Relaxed crystal structures

K2PtI4 (P4/mmm), relaxed in r2SCAN+rVV10:
{"group": "P4/mmm", "cell": {"a": 7.917, "c": 4.521}, "sites": [["K", "2e", 0, 0.5, 0.5], ["Pt", "1a", 0, 0, 0], ["I", "4j", 0.2345, 0.2345, 0]]}

K2PtCl4 (P4/mmm), relaxed in r2SCAN+rVV10:
{"group": "P4/mmm", "cell": {"a": 6.949, "c": 4.052}, "sites": [["K", "2e", 0, 0.5, 0.5], ["Pt", "1a", 0, 0, 0], ["Cl", "4j", 0.2353, 0.2353, 0]]}

K4PtTe2 (R-3m), relaxed in r2SCAN+rVV10:
{"group": "R-3m", "cell": {"a": 5.633, "c": 29.169}, "sites": [["Pt", "3a", 0, 0, 0], ["Te", "6c", 0, 0, 0.0882], ["K", "6c", 0, 0, 0.2072], ["K", "6c", 0, 0, 0.3694]]}

KLiPtTe2 (P21/m), relaxed in r2SCAN+rVV10:
{"group": "P2_1/m", "cell": {"a": 7.737, "b": 3.967, "c": 9.349, "beta": 98.15}, "sites": [["K", "2e", 0.7315, 0.25, 0.4455], ["Li", "2e", 0.6998, 0.75, 0.0211], ["Pt", "2e", 0.2023, 0.25, 0.2305], ["Te", "2e", 0.4244, 0.75, 0.21], ["Te", "2e", 0.9808, 0.75, 0.2414]]}

K2Pt5Cl12 (P-1), relaxed in r2SCAN+rVV10:
{"group": "P-1", "cell": {"a": 4.874, "b": 7.597, "c": 14.078, "alpha": 77.33, "beta": 74.77, "gamma": 68.01}, "sites": [["K", "2i", 0.9779, 0.7796, 0.3968], ["Pt", "1a", 0, 0, 0], ["Pt", "2i", 0.2739, 0.1712, 0.147], ["Pt", "2i", 0.5352, 0.3397, 0.2998], ["Cl", "2i", 0.6653, 0.6025, 0.2893], ["Cl", "2i", 0.6273, 0.2301, 0.4575], ["Cl", "2i", 0.4231, 0.4288, 0.1416], ["Cl", "2i", 0.3837, 0.0811, 0.3045], ["Cl", "2i", 0.1542, 0.2577, -0.0087], ["Cl", "2i", 0.1257, 0.9118, 0.1545]]}

K2Pt5Br12 (P-1), relaxed in r2SCAN+rVV10:
{"group": "P-1", "cell": {"a": 5.185, "b": 7.931, "c": 14.95, "alpha": 77.91, "beta": 76.66, "gamma": 65.4}, "sites": [["K", "2i", 0.9908, 0.7674, 0.3968], ["Pt", "1a", 0, 0, 0], ["Pt", "2i", 0.2679, 0.1706, 0.1484], ["Pt", "2i", 0.5246, 0.3395, 0.3016], ["Br", "2i", 0.6738, 0.596, 0.2883], ["Br", "2i", 0.5983, 0.2378, 0.4622], ["Br", "2i", 0.4316, 0.4214, 0.1413], ["Br", "2i", 0.3589, 0.0887, 0.3083], ["Br", "2i", 0.1667, 0.2513, -0.0101], ["Br", "2i", 0.1059, 0.9181, 0.1574]]}

K2BaPt2Te4 (Immm), relaxed in r2SCAN+rVV10:
{"group": "Immm", "cell": {"a": 3.994, "b": 7.422, "c": 19.372}, "sites": [["Ba", "2d", 0.5, 0, 0.5], ["K", "4j", 0.5, 0, 0.2696], ["Pt", "4i", 0, 0, 0.1125], ["Te", "8l", 0, 0.2675, 0.3844]]}

KNaPtTe2 (Pmmn), relaxed in r2SCAN+rVV10:
{"group": "Pmmn", "origin": 2, "cell": {"a": 3.924, "b": 7.687, "c": 9.707}, "sites": [["K", "2a", 0.25, 0.25, 0.0426], ["Na", "2a", 0.25, 0.25, 0.4641], ["Pt", "2b", 0.25, 0.75, 0.2661], ["Te", "4e", 0.25, 0.0192, 0.7345]]}

KNaPtTe2 (C2/m), relaxed in r2SCAN+rVV10:
{"group": "C2/m", "cell": {"a": 10.536, "b": 7.712, "c": 7.852, "beta": 112.49}, "sites": [["Na", "4i", 0.213, 0, 0.0984], ["K", "4i", 0.2095, 0, 0.5972], ["Pt", "2b", 0, 0.5, 0], ["Pt", "2d", 0, 0.5, 0.5], ["Te", "8j", -0.0141, 0.2706, 0.2397]]}

KPtTe2 (C2/m), relaxed in PBE:
{"group": "C2/m", "cell": {"a": 12.994, "b": 4.013, "c": 9.81, "beta": 96.15}, "sites": [["K", "4i", 0.099, 0.5, 0.8385], ["Pt", "4i", 0.1374, 0.5, 0.348], ["Te", "4i", 0.1372, 0, 0.169], ["Te", "4i", 0.1166, 0, 0.5175]]}

KPtTe2 (C2/m), relaxed in r2SCAN+rVV10:
{"group": "C2/m", "cell": {"a": 12.856, "b": 3.959, "c": 9.447, "beta": 96.89}, "sites": [["K", "4i", 0.0933, 0.5, 0.8439], ["Pt", "4i", 0.1407, 0.5, 0.3533], ["Te", "4i", 0.1436, 0, 0.1679], ["Te", "4i", 0.1169, 0, 0.5275]]}

CsKPt2Te4 (Cm), relaxed in PBE:
{"group": "Cm", "cell": {"a": 14.051, "b": 4.02, "c": 10.264, "beta": 86.87}, "sites": [["K", "2a", 0.099, 0.5, 0.835], ["Cs", "2a", 0.8543, 0.5, 0.2041], ["Pt", "2a", 0.1082, 0.5, 0.3137], ["Pt", "2a", 0.8837, 0.5, 0.701], ["Te", "2a", 0.0926, 0, 0.146], ["Te", "2a", 0.8528, 0, 0.8662], ["Te", "2a", 0.1107, 0, 0.4795], ["Te", "2a", 0.9073, 0, 0.5384]]}

K2HgPt2Te4 (C2/m), relaxed in PBE:
{"group": "C2/m", "cell": {"a": 20.048, "b": 4.01, "c": 7.981, "beta": 102.25}, "sites": [["Hg", "2a", 0, 0, 0], ["K", "4i", 0.2205, 0.5, 0.2641], ["Pt", "4i", 0.12, 0.5, 0.6856], ["Te", "4i", 0.1134, 0, 0.4653], ["Te", "4i", 0.1247, 0, 0.9024]]}

KPtTe2 (C2/m), relaxed in PBE:
{"group": "C2/m", "cell": {"a": 10.517, "b": 7.85, "c": 6.628, "beta": 105.33}, "sites": [["K", "4h", 0, 0.2527, 0.5], ["Pt", "4e", 0.25, 0.25, 0], ["Te", "4i", 0.2968, 0, 0.7586], ["Te", "4i", 0.1344, 0, 0.1464]]}

KNaPt2Te4 (Cm), relaxed in PBE:
{"group": "Cm", "cell": {"a": 12.729, "b": 4.003, "c": 9.489, "beta": 95.48}, "sites": [["K", "2a", 0.097, 0.5, 0.843], ["Na", "2a", 0.9134, 0.5, 0.1751], ["Pt", "2a", 0.1324, 0.5, 0.3456], ["Pt", "2a", 0.8528, 0.5, 0.6648], ["Te", "2a", 0.1554, 0, 0.1667], ["Te", "2a", 0.8627, 0, 0.8519], ["Te", "2a", 0.1018, 0, 0.5185], ["Te", "2a", 0.8664, 0, 0.4856]]}

CsKPt2Te4 (Cm), relaxed in r2SCAN+rVV10:
{"group": "Cm", "cell": {"a": 13.467, "b": 3.971, "c": 9.71, "beta": 98.73}, "sites": [["K", "2a", 0.099, 0.5, 0.84], ["Cs", "2a", 0.9115, 0.5, 0.1413], ["Pt", "2a", 0.1505, 0.5, 0.3557], ["Pt", "2a", 0.8779, 0.5, 0.6366], ["Te", "2a", 0.1507, 0, 0.1751], ["Te", "2a", 0.8575, 0, 0.8088], ["Te", "2a", 0.1318, 0, 0.5251], ["Te", "2a", 0.9088, 0, 0.4738]]}
